Relaxed surfaces of FeAlLi2O4 (P2/m)

Miller indices refer to the conventional cell with roughly a = 5.0 Å, b = 2.9 Å, c = 5.1 Å, beta = 109.1°. A slab's termination, or an adsorbate's site, needn't be the most stable one. Unless it was free, the lattice is the bulk crystal's, which may come from another functional.

A (10-1) slab (6 Al, 6 Fe, 12 Li and 24 O atoms), relaxed in r2SCAN+U with the first 16 atoms held:
48
Lattice="2.8725 0 0 0 11.6491 0 0 0 24.5813" pbc="T T F"
Li 1.436 1.477 11.216
Al 1.436 4.389 11.216
O 0 5.69 11.179
Li 1.436 7.301 11.216
Al 1.436 10.213 11.216
O 0 11.515 11.179
O 0 3.087 11.252
O 0 8.912 11.252
O 1.436 4.355 13.139
O 1.436 10.18 13.139
Li 0 0.041 13.27
Fe 0 2.953 13.27
Li 0 5.865 13.27
Fe 0 8.778 13.27
O 1.436 1.551 13.402
O 1.436 7.376 13.402
O 0 2.711 7.023
Li 1.436 4.263 7.047
O 0 8.536 7.023
Li 1.436 10.088 7.047
O 0 0.208 7.128
O 0 6.033 7.128
Al 1.436 1.537 7.239
Al 1.436 7.362 7.239
O 1.436 1.412 9.096
Fe 0 5.809 9.144
O 1.436 7.236 9.096
Fe 0 11.634 9.144
Li 0 2.924 9.199
Li 0 8.748 9.199
O 1.436 4.418 9.286
O 1.436 10.242 9.286
O 0 0.217 15.341
Al 1.436 1.525 15.335
O 0 2.819 15.291
Li 1.436 4.425 15.322
O 0 6.041 15.341
Al 1.436 7.349 15.335
O 0 8.644 15.291
Li 1.436 10.249 15.322
Fe 0 0.023 17.315
O 1.436 1.451 17.25
Fe 0 5.847 17.315
O 1.436 7.276 17.25
Li 0 3.033 17.364
Li 0 8.858 17.364
O 1.436 4.549 17.466
O 1.436 10.374 17.466

A (111) slab (10 Al, 10 Fe, 20 Li and 40 O atoms), relaxed in r2SCAN+U:
80
Lattice="5.8189 0 0 0.0536 11.5555 0 0 0 22.5367" pbc="T T F"
O 4.142 1.378 7.041
O 4.169 7.156 7.041
Li 5.718 2.793 7.188
Fe 2.96 2.901 7.212
O 1.606 4.442 7.175
O 4.182 4.413 7.162
Li 5.734 5.773 7.151
Li 5.745 8.574 7.188
Fe 2.986 8.679 7.212
O 1.632 10.22 7.175
O 4.209 10.191 7.162
Li 5.76 11.55 7.152
Al 2.921 0.026 7.342
O 1.543 1.412 7.315
Al 2.947 5.803 7.342
O 1.57 7.189 7.315
O 2.775 0.07 9.199
Al 1.426 1.459 9.224
O 2.779 2.834 9.193
Fe 1.42 4.339 9.186
Li 4.354 4.32 9.241
O 2.802 5.848 9.198
Al 1.453 7.237 9.224
O 2.806 8.611 9.193
Fe 1.447 10.116 9.186
Li 4.38 10.097 9.241
O 0.086 0.078 9.255
Li 4.344 1.456 9.267
O 0.081 2.842 9.318
O 0.113 5.855 9.255
Li 4.371 7.233 9.267
O 0.107 8.62 9.318
O 1.348 1.506 11.159
O 1.347 4.26 11.216
O 1.374 7.284 11.159
O 1.373 10.038 11.216
Fe 0 0 11.268
Li 2.909 0 11.268
O 4.499 1.518 11.321
Al 0.013 2.889 11.268
Li 2.923 2.889 11.268
Fe 0.027 5.778 11.268
Li 2.936 5.778 11.268
O 4.526 7.295 11.321
Al 0.04 8.667 11.268
Li 2.95 8.667 11.268
O 4.498 4.272 11.378
O 4.525 10.049 11.378
O 5.765 2.935 13.218
O 5.792 8.713 13.218
Li 1.493 1.459 13.295
O 3.067 2.944 13.344
Li 1.502 4.322 13.27
Al 4.42 4.318 13.312
O 3.071 5.708 13.338
O 5.759 5.7 13.281
Li 1.519 7.236 13.296
O 3.094 8.722 13.344
Li 1.529 10.1 13.27
Al 4.446 10.096 13.312
O 3.097 11.486 13.338
O 5.786 11.478 13.281
Fe 4.426 1.439 13.35
Fe 4.453 7.217 13.351
O 4.303 4.366 15.222
Al 2.925 5.752 15.195
O 4.33 10.144 15.222
Al 2.952 11.53 15.195
Fe 2.886 2.877 15.325
Li 0.128 2.982 15.349
Fe 2.913 8.654 15.324
Li 0.154 8.762 15.349
Li 0.112 0.006 15.385
O 4.24 1.336 15.362
O 1.664 1.365 15.375
Li 0.139 5.783 15.385
O 1.691 7.142 15.375
O 4.267 7.114 15.362
O 1.704 4.4 15.496
O 1.731 10.178 15.496
